Relaxed point defects in SrHgO2 (R-3m)

Each is one defect in a periodic cell, named by the atoms that it adds and removes. Nearby atoms may have rearranged, and its site needn't be the most stable one. Unless it was free, the lattice is the bulk crystal's, which may come from another functional.

One Hg vacancy (Hg11O24Sr12, charge -2), relaxed in r2SCAN:
47
Lattice="-7.6681 2.2136 -6.3526 -1.917 -7.7475 -6.3526 -9.5851 1.1068 6.3526" pbc="T T T"
Hg -9.615 -3.266 -9.531
O -3.85 -6.63 -7.557
O -13.367 -3.303 -7.551
O -9.589 -3.255 -7.557
O -7.666 -0.021 -7.557
O -5.772 -3.333 -7.544
Sr -15.402 -4.379 -6.462
Sr -3.855 -4.435 -6.37
Sr -5.768 -1.12 -6.369
Sr -7.77 -4.485 -6.256
Sr -9.567 -1.093 -6.338
Sr -11.435 -4.476 -6.246
O -9.601 -5.541 -5.315
O -13.47 -5.551 -5.157
O -5.735 -5.544 -5.151
O -11.496 -2.167 -5.154
O -7.669 -2.193 -5.151
O -9.563 1.119 -5.163
O -15.28 -2.18 -5.143
Hg -13.423 -5.539 -3.184
Hg -5.746 -5.528 -3.171
Hg -15.315 -2.201 -3.17
Hg -11.506 -2.205 -3.177
Hg -7.661 -2.212 -3.171
Hg -3.833 -2.214 -3.177
Hg -13.414 1.098 -3.177
Hg -9.606 1.094 -3.185
Hg -5.72 1.053 -3.177
O -11.544 -2.195 -1.201
O -7.626 -2.178 -1.199
O -3.804 -2.197 -1.2
O -13.424 1.059 -1.201
O -9.641 1.074 -1.212
O -5.696 1.071 -1.203
O -9.568 -5.526 -1.038
Sr -11.401 -6.583 -0.099
Sr -9.575 -3.402 -0.11
Sr -5.743 -3.316 -0.019
Sr -11.509 -0.004 0.017
Sr -3.812 0.009 0.015
Sr -7.677 0.084 0.107
O -11.556 -4.391 1.2
O -13.449 -1.124 1.199
O -9.625 -1.141 1.196
O -5.708 -1.124 1.199
O -15.332 2.149 1.201
Hg -9.592 -1.108 3.168

One Hg vacancy (Hg11O24Sr12, charge -1, atomic moments summing to 0.8 μB), relaxed in r2SCAN:
47
Lattice="-7.6681 2.2136 -6.3526 -1.917 -7.7475 -6.3526 -9.5851 1.1068 6.3526" pbc="T T T"
Hg -9.594 -3.306 -9.53
O -3.852 -6.635 -7.553
O -13.38 -3.314 -7.551
O -9.589 -3.306 -7.551
O -5.758 -3.324 -7.556
O -7.672 -0.019 -7.553
Sr -15.363 -4.408 -6.437
Sr -11.472 -4.447 -6.27
Sr -7.705 -4.448 -6.289
Sr -9.58 -1.106 -6.344
O -13.455 -5.54 -5.156
O -9.58 -5.53 -5.226
O -5.734 -5.539 -5.154
O -15.326 -2.208 -5.163
O -11.508 -2.185 -5.154
O -7.664 -2.195 -5.155
O -9.579 1.11 -5.151
Hg -13.43 -5.535 -3.18
Hg -5.739 -5.532 -3.175
Hg -15.333 -2.212 -3.185
Hg -11.508 -2.203 -3.177
Hg -7.661 -2.203 -3.175
Hg -3.834 -2.214 -3.177
Hg -13.412 1.095 -3.177
Hg -9.588 1.106 -3.17
Hg -5.742 1.092 -3.178
O -11.523 -2.194 -1.2
O -7.643 -2.185 -1.199
O -3.817 -2.204 -1.2
O -13.412 1.077 -1.2
O -9.594 1.102 -1.191
O -5.74 1.096 -1.198
O -9.588 -5.538 -1.132
Sr -11.466 -6.62 -0.066
Sr -9.582 -3.355 -0.084
Sr -13.423 -3.324 -0.011
Sr -5.752 -3.32 -0.015
Sr -15.341 -0.001 -0.011
Sr -11.5 0.001 0.013
Sr -3.83 0.004 0.008
Sr -7.67 0.037 0.082
O -11.513 -4.417 1.195
O -13.436 -1.116 1.198
O -9.608 -1.134 1.197
O -5.73 -1.126 1.199
O -15.332 2.2 1.196
Hg -9.591 -1.116 3.173

One interstitial O atom (Hg12O25Sr12, charge -1, atomic moments summing to 0.8 μB), loosely relaxed in r2SCAN:
49
Lattice="-7.6681 2.2136 -6.3526 -1.917 -7.7475 -6.3526 -9.5851 1.1068 6.3526" pbc="T T T"
Hg -9.572 -3.292 -9.571
O -13.405 -3.285 -7.594
O -9.568 -3.297 -7.592
O -5.767 -3.329 -7.601
O -3.817 -6.612 -7.536
O -7.629 -0.001 -7.538
Sr -15.321 -4.429 -6.403
Sr -11.497 -4.4 -6.38
Sr -7.663 -4.424 -6.39
Sr -9.587 -1.078 -6.403
Sr -13.426 -1.112 -6.319
O -5.772 -5.552 -5.196
O -9.579 -5.532 -5.204
O -13.402 -5.345 -5.188
O -15.371 -2.234 -5.202
O -7.696 -2.222 -5.197
O -4.033 -2.325 -5.149
O -11.475 -2.193 -5.134
O -9.582 1.106 -5.134
Hg -9.594 -5.54 -3.226
Hg -5.748 -5.509 -3.219
Hg -13.398 -5.435 -3.186
Hg -3.972 -2.289 -3.155
Hg -15.362 -2.229 -3.225
Hg -11.493 -2.166 -3.15
Hg -7.644 -2.224 -3.22
Hg -5.718 1.103 -3.218
Hg -13.373 1.089 -3.15
Hg -9.607 1.092 -3.148
O -9.588 -5.536 -1.249
O -3.908 -2.255 -1.159
O -7.628 -2.22 -1.242
O -11.5 -2.149 -1.169
O -13.36 1.072 -1.169
O -9.6 1.096 -1.168
O -5.717 1.11 -1.239
Sr -13.428 -3.324 -0.051
Sr -9.576 -3.309 -0.051
Sr -15.343 -0.006 -0.049
Sr -7.635 -0.008 -0.031
Sr -3.809 -0.016 -0.046
Sr -11.5 -0.003 0.266
O -11.493 -4.418 1.159
O -9.4 -1.186 1.166
O -5.719 -1.095 1.219
O -15.325 2.217 1.159
O -11.625 -0.114 2.816
Hg -9.473 -1.14 3.167
Sr -9.589 1.104 6.312

One interstitial Sr atom (Hg12O24Sr13, charge +1, atomic moments summing to 0.8 μB), relaxed in r2SCAN:
49
Lattice="-7.6681 2.2136 -6.3526 -1.917 -7.7475 -6.3526 -9.5851 1.1068 6.3526" pbc="T T T"
Hg -9.609 -3.34 -9.58
O -3.845 -6.607 -7.602
O -13.468 -3.384 -7.586
O -9.582 -3.338 -7.601
O -7.643 -0.026 -7.602
O -5.775 -3.334 -7.548
Sr -9.633 -1.117 -6.496
Sr -15.38 -4.441 -6.352
Sr -11.502 -4.447 -6.403
Sr -7.706 -4.449 -6.412
Sr -13.462 -1.131 -6.292
O -9.666 1.06 -5.26
O -13.414 -5.484 -5.226
O -9.597 -5.541 -5.186
O -15.37 -2.231 -5.156
O -11.494 -2.21 -5.225
O -5.741 -5.494 -5.106
O -3.919 -2.263 -5.088
O -7.629 -2.223 -5.107
Sr -5.344 -3.085 -3.495
Hg -9.639 1.076 -3.275
Hg -5.854 -6.043 -3.174
Hg -9.609 -5.548 -3.206
Hg -13.394 -5.425 -3.241
Hg -15.369 -2.231 -3.177
Hg -11.495 -2.213 -3.244
Hg -8.159 -2.046 -3.175
Hg -2.735 -1.581 -3.16
Hg -13.417 1.114 -3.244
Hg -5.78 1.097 -3.227
O -4.087 -2.358 -1.53
O -11.482 -2.201 -1.264
O -13.399 1.119 -1.265
O -9.607 1.095 -1.294
O -9.61 -5.548 -1.229
O -7.747 -2.224 -1.234
O -5.765 1.119 -1.249
Sr -13.381 -3.322 -0.133
Sr -15.318 0.035 -0.133
Sr -7.686 0.01 -0.051
Sr -3.867 -0.036 -0.144
Sr -9.62 -3.351 -0.001
Sr -11.514 -0.006 -0.032
O -9.54 -1.126 1.127
O -5.746 -1.101 1.126
O -11.558 -4.451 1.152
O -15.386 2.18 1.152
Hg -9.477 -1.139 3.111
Sr -9.621 1.087 6.3

O in place of one Sr atom (Hg12O25Sr11, charge -2), loosely relaxed in r2SCAN:
48
Lattice="-7.6681 2.2136 -6.3526 -1.917 -7.7475 -6.3526 -9.5851 1.1068 6.3526" pbc="T T T"
Hg -9.523 -3.151 -9.462
O -4.291 -6.329 -7.77
O -7.623 -0.538 -7.763
O -9.552 -3.375 -7.499
O -13.323 -3.278 -7.549
Sr -15.309 -4.394 -6.384
Sr -11.447 -4.407 -6.351
Sr -7.594 -4.384 -6.389
Sr -9.538 -1.084 -6.414
Sr -13.384 -1.087 -6.337
O -9.324 1.26 -5.592
O -13.335 -5.532 -5.282
O -9.533 -5.503 -5.231
O -11.516 -2.258 -5.172
O -5.731 -5.534 -5.14
O -15.289 -2.187 -5.123
O -7.659 -2.194 -5.14
O -10.464 0.601 -4.848
Hg -13.571 -5.4 -3.328
Hg -9.398 -5.426 -3.265
Hg -5.699 -5.51 -3.168
Hg -11.49 -2.219 -3.201
Hg -7.622 -2.18 -3.168
Hg -3.86 -2.229 -3.217
Hg -13.418 1.117 -3.2
Hg -15.28 -2.181 -3.138
Hg -5.571 1.074 -3.105
Hg -9.984 0.877 -2.94
O -9.192 -5.309 -1.334
O -15.254 -2.164 -1.164
O -11.455 -2.171 -1.228
O -7.584 -2.153 -1.196
O -3.856 -2.226 -1.241
O -13.356 1.122 -1.227
O -9.549 1.126 -1.069
O -5.783 1.162 -1.142
Sr -3.793 0.03 -0.06
Sr -13.356 -3.358 -0.007
Sr -9.542 -3.316 -0.03
Sr -7.624 0.036 0.004
Sr -15.336 0.074 -0.004
Sr -11.53 -0.018 0.076
O -9.542 -1.038 1.073
O -13.454 -1.128 1.163
O -5.797 -1.097 1.182
O -11.425 -3.934 1.321
O -14.86 2.032 1.327
Hg -9.543 -1.303 3.029

O in place of one Sr atom (Hg12O25Sr11, charge -4), relaxed in r2SCAN:
48
Lattice="-7.6681 2.2136 -6.3526 -1.917 -7.7475 -6.3526 -9.5851 1.1068 6.3526" pbc="T T T"
Hg -9.549 -3.2 -9.468
O -7.396 -0.559 -7.588
O -13.331 -3.288 -7.511
O -9.509 -3.272 -7.486
O -5.687 -3.169 -7.327
Sr -9.541 -0.847 -6.539
Sr -15.255 -4.409 -6.252
Sr -11.411 -4.364 -6.333
Sr -7.575 -4.347 -6.308
Sr -13.474 -1.136 -6.166
Sr -5.655 -1.053 -6.138
O -13.252 -5.424 -5.25
O -5.689 -5.553 -5.12
O -9.539 -5.475 -5.134
O -11.433 -2.176 -5.131
O -9.89 1.061 -5.069
O -15.345 -2.276 -4.955
O -7.698 -2.15 -5.018
Hg -9.386 -5.402 -3.164
Hg -11.408 -2.194 -3.157
Hg -5.669 -5.517 -3.142
Hg -3.866 -2.306 -3.128
Hg -13.374 1.135 -3.125
Hg -9.676 1.107 -3.13
Hg -7.675 -2.165 -3.041
Hg -5.49 1.16 -2.965
Hg -15.249 -2.348 -2.948
O -1.99 -1.068 -1.976
O -14.403 -4.715 -1.82
O -9.15 -5.286 -1.232
O -4.17 -2.387 -1.151
O -11.385 -2.183 -1.177
O -9.503 1.137 -1.153
O -7.667 -2.174 -1.058
O -13.325 1.133 -1.147
O -5.844 1.18 -1.011
Sr -3.667 0.036 -0.298
Sr -13.384 -3.359 -0.083
Sr -11.439 0.044 0.094
Sr -7.639 0.034 0.101
Sr -9.565 -3.339 0.152
O -13.289 -1.17 1.223
O -9.55 -1.044 1.214
O -11.526 -4.194 1.284
O -5.743 -1.081 1.253
O -14.836 2.077 1.453
Hg -11.47 1.635 3.048
Hg -9.505 -1.249 3.211

O in place of one Sr atom (Hg12O25Sr11, charge -1, atomic moments summing to 0.9 μB), loosely relaxed in r2SCAN:
48
Lattice="-7.6681 2.2136 -6.3526 -1.917 -7.7475 -6.3526 -9.5851 1.1068 6.3526" pbc="T T T"
Hg -9.549 -3.273 -9.487
O -4.176 -6.447 -7.707
O -7.666 -0.367 -7.69
O -9.569 -3.456 -7.513
O -13.326 -3.308 -7.544
O -5.723 -3.301 -7.493
Sr -9.582 -1.204 -6.538
Sr -15.34 -4.409 -6.344
Sr -11.474 -4.411 -6.292
Sr -7.628 -4.403 -6.315
O -9 1.453 -5.776
O -13.354 -5.567 -5.244
O -9.578 -5.529 -5.18
O -11.477 -2.164 -5.176
O -5.735 -5.627 -5.141
O -15.288 -2.186 -5.099
O -7.742 -2.151 -5.139
O -10.007 0.868 -5.036
Hg -13.496 -5.496 -3.28
Hg -5.705 -5.571 -3.165
Hg -9.446 -5.453 -3.211
Hg -11.475 -2.191 -3.198
Hg -7.676 -2.154 -3.162
Hg -3.866 -2.235 -3.214
Hg -13.385 1.113 -3.195
Hg -15.306 -2.197 -3.117
Hg -5.688 1.111 -3.123
Hg -9.722 1.025 -3.023
O -9.22 -5.323 -1.287
O -11.471 -2.189 -1.228
O -3.841 -2.219 -1.231
O -7.608 -2.138 -1.189
O -13.381 1.116 -1.225
O -5.866 1.186 -1.15
O -9.565 1.113 -1.101
Sr -3.92 0.051 -0.184
Sr -13.374 -3.376 -0.002
Sr -9.569 -3.333 0.01
Sr -5.753 -3.323 -0.011
Sr -15.358 0.067 0.006
Sr -11.561 -0.036 0.052
Sr -7.641 0.012 0.07
O -9.585 -1.034 1.12
O -13.481 -1.147 1.171
O -5.695 -1.114 1.181
O -11.466 -4.062 1.301
O -14.985 2.055 1.315
Hg -9.59 -1.179 3.086

O in place of one Sr atom (Hg12O25Sr11, charge -3, atomic moments summing to 0.9 μB), loosely relaxed in r2SCAN:
48
Lattice="-7.6681 2.2136 -6.3526 -1.917 -7.7475 -6.3526 -9.5851 1.1068 6.3526" pbc="T T T"
Hg -9.506 -3.187 -9.415
O -7.47 -0.586 -7.632
O -13.355 -3.3 -7.516
O -9.498 -3.293 -7.441
O -5.647 -3.287 -7.375
Sr -9.526 -0.925 -6.422
Sr -15.307 -4.401 -6.297
Sr -11.417 -4.363 -6.34
Sr -7.586 -4.367 -6.286
Sr -13.445 -1.14 -6.208
Sr -5.663 -1.087 -6.215
O -13.292 -5.404 -5.269
O -5.679 -5.558 -5.119
O -9.545 -5.484 -5.141
O -11.444 -2.197 -5.112
O -15.336 -2.243 -4.988
O -7.662 -2.163 -5.036
O -9.915 1.018 -5.027
Hg -9.408 -5.398 -3.172
Hg -13.377 1.133 -3.161
Hg -5.678 -5.531 -3.141
Hg -3.818 -2.311 -3.119
Hg -11.427 -2.203 -3.141
Hg -7.64 -2.166 -3.06
Hg -9.691 1.096 -3.096
Hg -15.265 -2.273 -3
Hg -5.546 1.091 -3.007
O -2.068 -0.739 -1.866
O -14.294 -4.76 -1.758
O -9.197 -5.272 -1.24
O -11.41 -2.181 -1.162
O -13.354 1.128 -1.184
O -4.031 -2.445 -1.145
O -7.626 -2.159 -1.082
O -9.514 1.145 -1.126
O -5.829 1.186 -1.051
Sr -3.737 0 -0.175
Sr -13.321 -3.352 0.034
Sr -11.459 0.044 0.044
Sr -9.547 -3.307 0.117
Sr -7.643 0.046 0.081
O -13.299 -1.145 1.237
O -5.741 -1.084 1.217
O -9.565 -1.006 1.2
O -11.451 -4.148 1.341
O -14.829 2.008 1.426
Hg -11.489 1.695 2.984
Hg -9.52 -1.263 3.175

O in place of one Sr atom (Hg12O25Sr11, charge +1, atomic moments summing to 0.9 μB), loosely relaxed in r2SCAN:
48
Lattice="-7.6681 2.2136 -6.3526 -1.917 -7.7475 -6.3526 -9.5851 1.1068 6.3526" pbc="T T T"
Hg -9.543 -3.139 -9.43
O -13.382 -3.359 -7.579
O -3.567 -7.176 -7.54
O -9.522 -3.263 -7.467
O -5.696 -3.325 -7.547
O -8.159 0.68 -7.54
Sr -15.335 -4.443 -6.354
Sr -11.48 -4.412 -6.376
Sr -3.793 -4.46 -6.312
Sr -7.62 -4.408 -6.346
Sr -5.708 -1.125 -6.299
Sr -9.678 -1.102 -6.216
O -5.712 -5.566 -5.185
O -9.556 -5.519 -5.204
O -11.566 -2.257 -5.151
O -7.66 -2.168 -5.18
O -13.378 -5.543 -5.148
O -15.333 -2.239 -5.145
O -10.009 0.876 -4.944
Hg -13.277 -5.748 -3.216
Hg -5.704 -5.573 -3.201
Hg -9.441 -5.447 -3.247
Hg -3.865 -2.259 -3.181
Hg -15.301 -2.226 -3.175
Hg -11.543 -2.249 -3.176
Hg -7.666 -2.16 -3.194
Hg -13.468 1.057 -3.185
Hg -5.574 1.029 -3.094
Hg -9.748 1.017 -3.025
O -9.243 -5.333 -1.311
O -11.516 -2.254 -1.199
O -7.674 -2.173 -1.218
O -3.852 -2.237 -1.206
O -13.451 1.075 -1.208
O -9.575 1.106 -1.068
O -5.688 1.128 -1.131
Sr -5.79 -3.356 -0.032
Sr -9.574 -3.32 0.028
Sr -11.534 -0.037 -0.042
Sr -7.645 0.004 -0.014
Sr -3.891 -0.091 0.117
O -13.436 -1.158 1.186
O -5.824 -1.16 1.193
O -9.559 -1.069 1.241
O -11.486 -4.038 1.341
O -14.974 1.992 1.325
Hg -9.766 -0.765 3.154
O -9.971 0.984 5.477

O in place of one Hg atom (Hg11O25Sr12, charge -2), loosely relaxed in r2SCAN:
48
Lattice="-7.6681 2.2136 -6.3526 -1.917 -7.7475 -6.3526 -9.5851 1.1068 6.3526" pbc="T T T"
Hg -9.619 -3.297 -9.497
O -3.841 -6.611 -7.552
O -7.648 -0.017 -7.558
O -13.343 -3.309 -7.534
O -9.582 -3.3 -7.516
O -5.771 -3.33 -7.528
Sr -15.41 -4.375 -6.458
Sr -7.69 -4.434 -6.297
Sr -9.555 -1.091 -6.345
Sr -11.48 -4.492 -6.177
O -13.584 -5.522 -5.155
O -9.446 -5.432 -5.155
O -9.578 1.114 -5.158
O -5.726 -5.526 -5.139
O -1.98 -5.517 -5.118
O -15.262 -2.169 -5.13
O -11.484 -2.171 -5.146
O -7.65 -2.187 -5.142
O -5.768 1.048 -5.121
O -10.629 -6.169 -4.604
Hg -13.424 -5.529 -3.186
Hg -5.723 -5.525 -3.156
Hg -15.308 -2.195 -3.159
Hg -11.5 -2.191 -3.168
Hg -7.647 -2.191 -3.16
Hg -3.819 -2.201 -3.176
Hg -13.402 1.101 -3.172
Hg -9.576 1.116 -3.178
Hg -5.744 1.073 -3.147
O -11.535 -2.166 -1.194
O -7.62 -2.157 -1.185
O -3.796 -2.188 -1.198
O -13.395 1.058 -1.197
O -9.578 1.114 -1.201
O -5.726 1.111 -1.167
O -9.567 -5.521 -1.02
Sr -11.404 -6.583 -0.117
Sr -9.578 -3.407 -0.101
Sr -13.408 -3.316 -0.005
Sr -5.733 -3.31 -0.01
Sr -15.33 0.013 -0.01
Sr -3.807 0.023 0.01
Sr -11.46 0.025 0.056
Sr -7.701 0.056 0.158
O -9.654 -1.245 1.191
O -13.432 -1.11 1.2
O -5.705 -1.109 1.203
Hg -9.579 -1.102 3.159

O in place of one Hg atom (Hg11O25Sr12, charge +1, atomic moments summing to 0.9 μB), loosely relaxed in r2SCAN:
48
Lattice="-7.6681 2.2136 -6.3526 -1.917 -7.7475 -6.3526 -9.5851 1.1068 6.3526" pbc="T T T"
Hg -9.565 -3.372 -9.552
O -3.828 -6.641 -7.584
O -9.583 -3.393 -7.557
O -13.42 -3.327 -7.592
O -7.669 0.01 -7.583
Sr -15.315 -4.457 -6.413
Sr -11.578 -4.377 -6.407
Sr -7.574 -4.371 -6.428
Sr -9.596 -1.11 -6.391
O -15.405 -2.25 -5.26
O -13.428 -5.521 -5.195
O -5.775 -5.535 -5.201
O -11.513 -2.232 -5.193
O -7.684 -2.231 -5.198
O -9.601 1.102 -5.137
O -9.38 -5.472 -4.003
Hg -15.37 -2.231 -3.272
Hg -13.438 -5.528 -3.211
Hg -5.769 -5.539 -3.222
Hg -11.502 -2.225 -3.215
Hg -7.685 -2.221 -3.22
Hg -3.837 -2.213 -3.215
Hg -13.432 1.118 -3.214
Hg -9.56 1.125 -3.153
Hg -5.791 1.157 -3.198
O -10.119 -5.832 -2.937
O -9.557 -5.521 -1.702
O -15.324 -2.205 -1.287
O -11.495 -2.214 -1.238
O -7.679 -2.202 -1.237
O -3.839 -2.216 -1.236
O -13.42 1.117 -1.237
O -9.52 1.147 -1.16
O -5.817 1.146 -1.203
Sr -9.604 -3.283 -0.06
Sr -13.412 -3.319 -0.029
Sr -5.759 -3.32 -0.038
Sr -7.667 -0.083 -0.044
Sr -15.335 0.011 -0.028
Sr -11.51 -0.001 -0.039
Sr -3.845 -0.004 -0.04
Sr -0.06 -0.031 -0.017
O -11.464 -4.454 1.163
O -13.425 -1.106 1.159
O -9.586 -1.119 1.16
O -5.774 -1.102 1.161
O -15.345 2.268 1.164
Hg -9.595 -1.123 3.143

O in place of one Hg atom (Hg11O25Sr12, charge -1, atomic moments summing to 0.8 μB), loosely relaxed in r2SCAN:
48
Lattice="-7.6681 2.2136 -6.3526 -1.917 -7.7475 -6.3526 -9.5851 1.1068 6.3526" pbc="T T T"
Hg -9.614 -3.317 -9.501
O -3.863 -6.62 -7.552
O -5.737 -3.311 -7.561
O -7.667 -0.034 -7.552
O -13.357 -3.318 -7.544
O -9.592 -3.321 -7.515
Sr -15.41 -4.39 -6.453
Sr -7.622 -4.397 -6.383
Sr -9.568 -1.094 -6.326
Sr -11.525 -4.426 -6.236
O -13.524 -5.515 -5.161
O -5.75 -5.514 -5.15
O -15.302 -2.191 -5.166
O -9.423 -5.431 -5.14
O -11.503 -2.182 -5.144
O -7.652 -2.218 -5.15
O -9.578 1.113 -5.11
O -10.479 -6.055 -4.459
Hg -13.454 -5.517 -3.183
Hg -5.734 -5.521 -3.169
Hg -15.308 -2.195 -3.193
Hg -11.51 -2.194 -3.165
Hg -7.65 -2.202 -3.169
Hg -3.819 -2.204 -3.165
Hg -13.409 1.094 -3.165
Hg -9.556 1.126 -3.129
Hg -5.762 1.085 -3.148
O -11.526 -2.173 -1.191
O -7.636 -2.159 -1.191
O -3.802 -2.194 -1.185
O -13.397 1.068 -1.191
O -5.755 1.106 -1.163
O -9.59 -5.535 -1.113
O -9.544 1.132 -1.143
Sr -11.443 -6.605 -0.098
Sr -9.591 -3.4 -0.1
Sr -13.403 -3.317 0.003
Sr -5.742 -3.313 -0.015
Sr -15.327 0.016 0.002
Sr -11.484 0.013 0.042
Sr -3.815 0.012 0.026
Sr -7.679 -0.015 0.117
O -11.541 -4.423 1.228
O -9.624 -1.202 1.192
O -13.428 -1.109 1.211
O -5.726 -1.119 1.208
O -15.354 2.182 1.228
Hg -9.591 -1.143 3.169

Sr in place of one O atom (Hg12O23Sr13, charge +2), relaxed in r2SCAN:
48
Lattice="-7.6681 2.2136 -6.3526 -1.917 -7.7475 -6.3526 -9.5851 1.1068 6.3526" pbc="T T T"
Hg -9.793 -3.518 -9.359
O -13.827 -3.078 -7.784
Sr -12.314 -4.882 -7.489
O -7.543 -0.097 -7.461
O -10.024 -3.727 -7.354
Sr -7.465 -4.376 -6.732
Sr -9.565 -1.088 -6.457
Sr -13.357 -1.09 -6.357
Sr -19.145 -4.424 -6.343
Sr -3.779 -4.435 -6.279
Sr -15.455 -4.243 -6.261
O -5.836 -5.48 -5.368
O -9.545 1.023 -5.259
O -12.653 -5.325 -5.191
O -15.256 -2.124 -5.134
O -1.936 -5.57 -4.955
Sr -10.438 -4.049 -4.975
O -8.298 -2.811 -5.032
O -11.463 -1.928 -4.942
Hg -6.116 -5.299 -3.422
Hg -9.465 0.706 -3.319
Hg -13.058 -5.422 -3.218
Hg -3.835 -2.202 -3.185
Hg -15.184 -2.073 -3.18
Hg -5.777 1.033 -3.162
Hg -13.122 1.219 -3.171
Hg -9.308 -6.267 -3.149
Hg -7.884 -2.478 -3.102
Hg -11.584 -1.871 -2.948
O -13.401 -5.494 -1.278
O -9.517 0.634 -1.33
O -7.614 -2.216 -1.17
O -3.785 -2.246 -1.22
O -15.16 -2.062 -1.202
O -5.807 1.085 -1.182
O -12.909 1.386 -1.169
O -9.626 -5.539 -1.075
O -11.522 -2.126 -1
Sr -15.007 0.171 -0.181
Sr -3.794 -0.012 -0.075
Sr -9.58 -3.368 0.033
Sr -7.593 -0.145 0.059
Sr -11.354 -0.06 0.267
O -13.427 -1.058 1.198
O -5.617 -1.138 1.213
O -15.292 2.149 1.218
O -9.478 -1.195 1.287
Hg -9.45 -1.185 3.259

Sr in place of one O atom (Hg12O23Sr13, charge -2), relaxed in r2SCAN:
48
Lattice="-7.6681 2.2136 -6.3526 -1.917 -7.7475 -6.3526 -9.5851 1.1068 6.3526" pbc="T T T"
Hg -9.648 -3.452 -9.511
O -13.39 -3.284 -7.622
O -9.588 -3.449 -7.527
O -5.807 -3.259 -7.473
O -7.631 -0.088 -7.518
Sr -15.45 -4.364 -6.562
Sr -11.607 -4.395 -6.38
Sr -7.58 -4.383 -6.338
Sr -9.557 -1.25 -6.229
Sr -5.722 -1.101 -6.208
O -13.509 -5.569 -5.318
O -5.661 -5.572 -5.239
O -15.39 -2.326 -5.156
O -9.57 1.111 -5.225
O -2.049 -5.637 -5.141
O -11.082 -2.624 -4.874
O -7.924 -2.508 -4.863
Hg -9.649 -6.192 -3.63
Hg -13.47 -5.537 -3.339
Hg -5.697 -5.506 -3.261
Hg -12.489 -1.681 -3.259
Hg -13.499 1.082 -3.263
Hg -3.696 -2.332 -3.186
Hg -9.54 1.128 -3.245
Hg -5.788 1.228 -3.206
Hg -15.365 -2.218 -3.143
Hg -6.558 -1.649 -3.13
Sr -9.532 -3.093 -2.982
O -9.64 -5.371 -1.454
O -13.464 -5.552 -1.352
O -11.238 -2.315 -1.316
O -9.533 1.145 -1.252
O -7.862 -2.394 -1.225
O -3.738 -2.364 -1.163
O -13.528 1.132 -1.235
O -5.798 1.205 -1.18
Sr -11.485 -6.614 -0.181
Sr -13.316 -3.299 -0.191
Sr -7.7 -0.203 -0.218
Sr -11.499 -0.076 -0.192
Sr -3.845 -0.041 -0.115
Sr -5.856 -3.312 -0.039
Sr -9.645 -3.389 0.217
O -13.254 -1.193 1.143
O -5.78 -1.052 1.06
O -15.364 2.368 1.127
O -9.618 -1.079 1.211
Hg -9.585 -1.132 3.2

Sr in place of one O atom (Hg12O23Sr13, charge +3, atomic moments summing to 0.7 μB), relaxed in r2SCAN:
48
Lattice="-7.6681 2.2136 -6.3526 -1.917 -7.7475 -6.3526 -9.5851 1.1068 6.3526" pbc="T T T"
Hg -9.776 -3.539 -9.368
O -13.843 -3.083 -7.773
Sr -12.308 -4.889 -7.529
O -7.544 -0.099 -7.468
O -10.031 -3.746 -7.362
Sr -7.458 -4.354 -6.764
Sr -9.581 -1.104 -6.478
Sr -3.776 -4.429 -6.262
Sr -13.364 -1.084 -6.341
Sr -7.668 2.191 -6.326
Sr -15.345 -4.286 -6.158
O -5.858 -5.462 -5.354
O -9.555 1.015 -5.288
O -12.739 -5.282 -5.209
O -15.268 -2.124 -5.127
O -1.897 -5.587 -4.966
Sr -10.487 -4.041 -4.972
O -8.34 -2.861 -5.036
O -11.471 -1.92 -4.922
Hg -6.094 -5.267 -3.409
Hg -9.487 0.689 -3.352
Hg -13.105 -5.401 -3.222
Hg -3.845 -2.196 -3.168
Hg -15.174 -2.065 -3.172
Hg -5.764 1.065 -3.187
Hg -13.119 1.194 -3.16
Hg -7.911 -2.512 -3.119
Hg -9.225 -6.34 -3.023
Hg -11.57 -1.877 -2.923
O -9.554 0.615 -1.364
O -13.376 -5.493 -1.275
O -7.625 -2.264 -1.188
O -3.81 -2.237 -1.203
O -15.133 -2.052 -1.198
O -5.789 1.102 -1.208
O -12.917 1.377 -1.166
O -9.582 -5.542 -1.12
O -11.495 -2.146 -0.979
Sr -15.014 0.164 -0.155
Sr -7.595 -0.17 -0.092
Sr -3.797 0.003 -0.084
Sr -9.566 -3.324 0.091
Sr -11.363 -0.062 0.268
O -13.419 -1.055 1.214
O -5.676 -1.071 1.231
O -15.286 2.192 1.191
O -9.422 -1.122 1.286
Hg -9.437 -1.177 3.257

Sr in place of one O atom (Hg12O23Sr13, charge -1, atomic moments summing to 0.8 μB), loosely relaxed in r2SCAN:
48
Lattice="-7.6681 2.2136 -6.3526 -1.917 -7.7475 -6.3526 -9.5851 1.1068 6.3526" pbc="T T T"
Hg -9.652 -3.429 -9.494
O -13.396 -3.306 -7.636
O -9.598 -3.423 -7.511
O -5.786 -3.264 -7.508
O -7.624 -0.075 -7.515
Sr -15.441 -4.372 -6.548
Sr -11.614 -4.393 -6.399
Sr -7.581 -4.385 -6.372
Sr -9.552 -1.203 -6.252
Sr -5.715 -1.094 -6.227
O -13.504 -5.552 -5.302
O -5.684 -5.567 -5.25
O -15.35 -2.292 -5.163
O -9.571 1.119 -5.206
O -2.034 -5.62 -5.124
O -11.116 -2.572 -4.854
O -7.966 -2.519 -4.857
Hg -9.633 -6.221 -3.583
Hg -13.468 -5.536 -3.322
Hg -5.71 -5.514 -3.274
Hg -13.483 1.068 -3.274
Hg -3.711 -2.314 -3.2
Hg -15.361 -2.235 -3.162
Hg -12.447 -1.778 -3.249
Hg -6.599 -1.66 -3.168
Hg -9.53 1.138 -3.227
Hg -5.782 1.208 -3.2
Sr -9.509 -3.126 -2.973
O -9.629 -5.344 -1.424
O -13.454 -5.546 -1.336
O -7.88 -2.364 -1.268
O -11.279 -2.283 -1.341
O -13.5 1.104 -1.266
O -3.745 -2.351 -1.182
O -9.526 1.156 -1.234
O -5.807 1.184 -1.177
Sr -11.48 -6.608 -0.157
Sr -7.702 -0.198 -0.196
Sr -13.338 -3.314 -0.143
Sr -5.867 -3.309 -0.137
Sr -11.488 -0.052 -0.146
Sr -3.837 -0.042 -0.11
Sr -9.646 -3.393 0.226
O -13.274 -1.177 1.136
O -5.767 -1.128 1.069
O -15.346 2.353 1.138
O -9.619 -1.096 1.214
Hg -9.589 -1.132 3.202
